Relaxed surfaces of CsLa5Ni12Ge12 (P2/c)

Miller indices refer to the conventional cell with roughly a = 31.7 Å, b = 4.2 Å, c = 8.3 Å, beta = 91.5°. A slab's termination, or an adsorbate's site, needn't be the most stable one. Unless it was free, the lattice is the bulk crystal's, which may come from another functional.

A (100) slab (2 Cs, 24 Ge, 10 La and 24 Ni atoms), relaxed in r2SCAN:
60
Lattice="4.2061 0 0 0 8.354 0 0 0 48.0106" pbc="T T F"
Cs 0.009 4.19 8.553
Ge 2.491 2.129 10.754
Ge 1.696 6.351 10.768
Ni 0.403 1.713 11.648
Ni 1.741 4.177 11.658
Ni 3.785 5.904 11.667
Ni 2.471 8.347 11.665
Ge 3.906 3.776 12.618
Ge 0.309 7.957 12.624
La 2.082 1.77 14.178
La 2.125 5.943 14.185
Ge 4.101 3.883 15.49
Ge 0.109 8.062 15.485
Ni 4.088 1.811 16.591
Ni 1.968 3.702 16.58
Ni 0.119 5.99 16.59
Ni 2.241 7.882 16.579
Ge 2.015 1.636 17.717
Ge 2.191 5.812 17.716
La 4.2 3.762 19.061
La 0.006 7.938 19.061
Ge 2.016 1.711 20.418
Ge 2.189 5.888 20.417
Ni 4.087 1.543 21.525
Ni 2.211 3.818 21.539
Ni 0.118 5.72 21.526
Ni 1.998 7.995 21.539
Ge 0.075 3.649 22.644
Ge 4.133 7.827 22.644
La 2.097 1.598 24.005
La 2.11 5.775 24.005
Ge 4.133 3.724 25.366
Ge 0.075 7.901 25.366
Ni 4.087 1.654 26.485
Ni 1.998 3.556 26.472
Ni 0.118 5.831 26.485
Ni 2.211 7.732 26.472
Ge 2.016 1.486 27.593
Ge 2.189 5.663 27.594
La 0.006 3.612 28.95
La 4.2 7.789 28.949
Ge 2.015 1.561 30.293
Ge 2.191 5.739 30.294
Ni 4.088 1.386 31.42
Ni 2.241 3.669 31.432
Ni 0.119 5.561 31.421
Ni 1.968 7.848 31.431
Ge 0.109 3.489 32.525
Ge 4.101 7.668 32.521
La 2.082 1.427 33.833
La 2.125 5.608 33.826
Ge 0.309 3.594 35.387
Ge 3.906 7.775 35.393
Ni 2.471 3.203 36.345
Ni 3.785 5.647 36.344
Ni 0.403 1.483 36.362
Ni 1.741 7.374 36.353
Ge 1.696 5.2 37.243
Ge 2.491 1.067 37.257
Cs 0.009 7.361 39.457

A (100) slab (2 Cs, 24 Ge, 10 La and 24 Ni atoms), relaxed in r2SCAN with the first 42 atoms held:
60
Lattice="4.2061 0 0 0 8.354 0 0 0 45.4482" pbc="T T F"
Ge 3.902 3.774 12.616
Ge 0.304 7.951 12.616
La 2.082 1.764 14.178
La 2.124 5.941 14.178
Ge 4.099 3.884 15.486
Ge 0.107 8.061 15.486
Ni 4.086 1.814 16.589
Ni 1.966 3.694 16.574
Ni 0.12 5.991 16.589
Ni 2.24 7.871 16.574
Ge 2.014 1.628 17.715
Ge 2.193 5.805 17.715
La 4.2 3.758 19.057
La 0.006 7.935 19.057
Ge 2.012 1.706 20.414
Ge 2.194 5.883 20.414
Ni 4.081 1.546 21.522
Ni 2.214 3.811 21.539
Ni 0.125 5.723 21.522
Ni 1.992 7.988 21.539
Ge 0.078 3.651 22.643
Ge 4.129 7.828 22.643
La 2.097 1.598 24.005
La 2.11 5.775 24.005
Ge 4.129 3.723 25.368
Ge 0.078 7.9 25.368
Ni 4.081 1.65 26.488
Ni 1.992 3.562 26.471
Ni 0.125 5.827 26.488
Ni 2.214 7.739 26.471
Ge 2.012 1.491 27.596
Ge 2.194 5.668 27.596
La 0.006 3.616 28.954
La 4.2 7.793 28.954
Ge 2.014 1.568 30.295
Ge 2.193 5.745 30.295
Ni 4.086 1.383 31.421
Ni 2.24 3.68 31.436
Ni 0.12 5.56 31.421
Ni 1.966 7.857 31.436
Ge 0.107 3.49 32.525
Ge 4.099 7.667 32.525
Cs 0.003 4.16 8.478
Cs 4.203 8.337 8.478
Ge 2.44 2.106 10.698
Ge 1.767 6.283 10.698
Ni 0.367 1.714 11.646
Ni 3.839 5.891 11.646
Ni 1.748 4.149 11.658
Ni 2.459 8.326 11.658
La 2.069 1.429 33.831
La 2.137 5.606 33.831
Ge 0.31 3.586 35.406
Ge 3.896 7.763 35.406
Ni 0.453 1.459 36.35
Ni 2.475 3.186 36.353
Ni 3.753 5.636 36.35
Ni 1.731 7.363 36.353
Ge 2.555 1.021 37.226
Ge 1.651 5.198 37.226
